Relaxed surfaces of KPt2 (Fd-3m)

Miller indices refer to the conventional cell with roughly a = 7.8 Å. A slab's termination, or an adsorbate's site, needn't be the most stable one. Unless it was free, the lattice is the bulk crystal's, which may come from another functional.

A (111) slab (12 K and 24 Pt atoms), relaxed in r2SCAN:
36
Lattice="5.4789 0 0 0 9.4898 0 0 0 28.9805" pbc="T T F"
Pt 4.109 2.394 8.032
K 1.37 4.114 8.045
K 4.109 8.597 8.109
Pt 0.037 1.533 10.026
Pt 2.703 1.533 10.026
Pt 4.109 4.056 10.016
Pt 0.029 6.373 10.087
Pt 2.711 6.373 10.087
Pt 1.37 8.657 10.079
K 1.37 3.945 11.651
K 4.109 8.713 11.721
Pt 4.109 5.531 12.245
Pt 1.37 0.802 12.263
K 4.109 2.362 12.8
K 1.37 7.135 12.853
Pt 0.011 4.743 14.445
Pt 2.729 4.743 14.445
Pt 0.011 0.002 14.535
Pt 2.729 0.002 14.535
Pt 1.37 2.372 14.49
Pt 4.109 7.117 14.49
K 1.37 7.1 16.128
K 4.109 2.383 16.18
Pt 1.37 3.943 16.718
Pt 4.109 8.704 16.735
K 1.37 0.8 17.33
K 4.109 5.521 17.26
Pt 1.37 5.578 18.902
Pt 0.029 7.862 18.893
Pt 2.711 7.862 18.893
Pt 4.109 0.689 18.965
Pt 0.037 3.211 18.955
Pt 2.703 3.211 18.955
K 1.37 0.63 20.935
Pt 4.109 2.351 20.949
K 4.109 5.638 20.872

A (111) slab (6 K and 12 Pt atoms), relaxed in r2SCAN with the first 8 atoms held:
18
Lattice="5.4789 0 0 -2.7395 4.7449 0 0 0 28.4213" pbc="T T F"
K -1.37 3.954 11.694
Pt 4.109 0.791 12.254
K 1.37 2.372 12.813
Pt 0 0 14.49
Pt 2.739 0 14.49
Pt -1.37 2.372 14.49
K 1.37 2.372 16.168
Pt -1.37 3.954 16.727
Pt 1.37 2.372 8.02
K -1.37 3.954 7.968
Pt -0.029 1.565 10.043
Pt 2.769 1.565 10.043
Pt 1.37 3.988 10.043
K 4.109 0.791 17.284
Pt 1.37 0.811 18.912
Pt 0.018 3.153 18.912
Pt 2.722 3.153 18.912
K 4.109 0.791 20.777

A (100) slab (16 K and 32 Pt atoms), relaxed in r2SCAN:
48
Lattice="5.4789 0 0 0 10.9578 0 0 0 31.0567" pbc="T T F"
Pt 1.384 6.849 8.073
Pt 4.095 6.849 8.073
K 2.739 3.914 8.258
K 2.739 9.784 8.258
Pt 0 5.337 9.742
Pt 0 8.361 9.742
Pt 0 0.09 9.856
Pt 0 2.649 9.856
K 2.739 1.37 10.627
K 2.739 6.849 10.752
Pt 1.401 4.087 11.632
Pt 4.078 4.087 11.632
Pt 1.401 9.61 11.632
Pt 4.078 9.61 11.632
K 0 6.849 12.573
K 0 1.37 12.716
Pt 2.739 5.456 13.55
Pt 2.739 8.241 13.55
Pt 2.739 0.027 13.601
Pt 2.739 2.713 13.601
K 0 4.094 14.555
K 0 9.604 14.555
Pt 1.368 6.849 15.453
Pt 4.111 6.849 15.453
Pt 1.371 1.37 15.604
Pt 4.108 1.37 15.604
K 2.739 4.125 16.501
K 2.739 9.572 16.501
Pt 0 2.762 17.507
Pt 0 5.506 17.456
Pt 0 8.192 17.456
Pt 0 10.935 17.507
K 2.739 6.849 18.341
K 2.739 1.37 18.484
Pt 1.339 4.131 19.425
Pt 4.14 4.131 19.425
Pt 1.339 9.566 19.425
Pt 4.14 9.566 19.425
K 0 1.37 20.305
K 0 6.849 20.43
Pt 2.739 5.569 21.201
Pt 2.739 8.128 21.201
Pt 2.739 2.882 21.314
Pt 2.739 10.816 21.314
K 0 4.305 22.798
K 0 9.393 22.798
Pt 1.356 1.37 22.983
Pt 4.123 1.37 22.983

A (331) slab (24 K and 48 Pt atoms), relaxed in r2SCAN:
72
Lattice="10.9578 0 0 2.7395 11.941 0 0 0 26.2256" pbc="T T F"
K 4.106 7.761 7.674
K 9.591 7.826 7.7
Pt 4.106 3.326 7.815
Pt 2.605 5.144 8.835
Pt 5.613 5.145 8.826
Pt 4.101 10.761 8.806
Pt 9.597 10.798 8.835
K 1.28 2.229 8.913
K 6.941 2.24 8.919
Pt 8.27 5.141 8.917
Pt 10.912 5.14 8.919
K 4.105 0.283 9.386
K 9.593 0.251 9.492
Pt 6.886 7.203 9.719
Pt 12.29 7.198 9.738
Pt 4.109 3.525 10.444
Pt 9.592 3.564 10.539
Pt 2.688 9.351 10.461
Pt 5.526 9.351 10.457
Pt 8.212 9.382 10.514
Pt 10.969 9.382 10.518
K 4.107 6.632 11.212
K 9.591 6.651 11.316
Pt 4.107 11.6 11.307
Pt 9.595 11.661 11.333
K 1.365 4.732 11.689
K 6.855 4.731 11.673
Pt 2.716 1.885 12.03
Pt 5.496 1.902 12.048
Pt 8.219 1.904 12.09
Pt 10.967 1.885 12.068
Pt 6.863 7.871 12.32
Pt 12.312 7.885 12.343
K 6.848 11.028 12.814
K 12.33 11.033 12.871
Pt 4.117 4.074 13.041
Pt 9.581 4.096 13.185
K 4.107 9.078 13.355
K 9.589 9.083 13.411
Pt 1.385 0.285 13.883
Pt 6.834 0.3 13.906
Pt 5.478 6.266 14.135
Pt 2.73 6.285 14.157
Pt 8.201 6.268 14.177
Pt 10.981 6.286 14.195
K 1.375 3.438 14.537
K 6.842 3.44 14.552
K 4.107 1.519 14.91
Pt 6.842 8.45 14.892
Pt 12.33 8.511 14.918
K 9.59 1.538 15.014
Pt 4.105 4.606 15.686
Pt 5.468 10.729 15.707
Pt 8.224 10.729 15.711
Pt 9.588 4.645 15.782
Pt 2.79 10.76 15.765
Pt 10.91 10.76 15.769
Pt 1.407 0.972 16.488
Pt 6.811 0.967 16.506
K 4.104 7.919 16.733
K 9.592 7.887 16.839
Pt 2.785 3.03 17.306
Pt 5.427 3.029 17.309
K 1.459 5.941 17.312
K 6.757 5.93 17.307
Pt 8.084 3.025 17.399
Pt 11.092 3.026 17.391
Pt 6.84 9.313 17.39
Pt 12.336 9.35 17.42
Pt 9.591 4.844 18.411
K 4.106 0.344 18.525
K 9.592 0.41 18.551

A (311) slab (20 K and 40 Pt atoms), relaxed in r2SCAN:
60
Lattice="9.4898 0 0 3.1633 10.4913 0 0 0 27.2411" pbc="T T F"
K 8.749 1.739 8.078
Pt 5.435 5.479 8.086
K 10.451 6.811 8.096
K 5.376 2.426 8.8
K 7.131 8.072 8.797
Pt 2.195 2.151 9.142
Pt 3.143 4.705 9.098
Pt 7.705 4.828 9.093
Pt 4.016 7.394 9.092
Pt 9.722 9.953 9.055
Pt 4.665 10.137 9.103
Pt 10.138 4.114 9.988
Pt 11.932 9.248 10.153
K 4.002 0.216 10.943
K 5.52 5.49 11.116
Pt 7.14 0.741 11.292
Pt 3.194 3.289 11.346
Pt 7.843 3.318 11.267
Pt 8.693 6.013 11.259
Pt 9.553 8.531 11.293
Pt 4.778 8.606 11.34
K 0.729 1.232 11.648
K 2.362 6.401 11.585
Pt 5.514 2.625 12.434
Pt 7.133 7.874 12.396
K 10.255 4.046 13.295
K 11.871 9.311 13.361
Pt 3.152 1.877 13.625
Pt 7.856 1.911 13.632
Pt 3.954 4.53 13.621
Pt 9.541 7.149 13.609
Pt 4.756 7.184 13.616
Pt 5.536 9.776 13.621
K 7.143 5.015 13.946
K 8.69 10.241 13.88
Pt 0.775 1.186 14.845
Pt 2.394 6.436 14.808
K 7.179 7.829 15.593
K 5.546 2.66 15.656
Pt 3.13 0.454 15.901
Pt 7.845 0.529 15.948
Pt 4.714 5.772 15.895
Pt 10.258 8.319 15.949
Pt 8.705 3.048 15.982
Pt 9.555 5.742 15.974
K 2.388 3.571 16.125
K 3.906 8.845 16.298
Pt 8.629 10.304 17.088
Pt 7.26 4.946 17.253
Pt 3.892 1.667 18.149
Pt 9.693 4.232 18.148
Pt 4.765 4.355 18.143
Pt 5.713 6.91 18.099
Pt 6.406 9.415 18.138
Pt 10.839 9.599 18.187
K 0.777 0.988 18.444
K 2.532 6.635 18.441
K 6.947 2.249 19.145
Pt 2.473 3.582 19.155
K 8.649 7.322 19.163
